Relaxed point defects in Lu3RuC (P4/mmm)

Each is one defect in a periodic cell, named by the atoms that it adds and removes. Nearby atoms may have rearranged, and its site needn't be the most stable one. Unless it was free, the lattice is the bulk crystal's, which may come from another functional.

One interstitial He atom (C4HeLu12Ru4), relaxed in r2SCAN with the lattice free:
21
Lattice="-3.4455 -3.4239 -0.0063 -3.4163 0 16.2962 -0.0584 -0.0001 -32.605" pbc="T T T"
Lu -1.778 -1.71 -26.926
C -3.498 -3.423 -26.804
Lu -3.505 -3.423 -24.452
Lu -1.785 -1.685 -22.104
C -3.557 -3.423 -22.008
Lu -3.533 -3.423 -19.494
Lu -6.909 -3.423 -16.268
Ru -5.188 -1.713 -14.586
Lu -6.913 -3.423 -13.076
C -3.47 -3.423 -10.734
Lu -1.749 -1.713 -10.623
Lu -3.488 -3.423 -8.255
He -5.107 -3.423 -4.225
Ru -5.152 -1.704 -1.658
Lu -6.878 -3.423 0.011
Ru -5.159 -1.709 1.716
Lu -6.883 -3.423 3.191
C -6.852 -3.423 10.334
Lu -5.173 -1.737 10.495
Lu -6.765 -3.423 13.152
Ru -5.123 -1.718 14.644
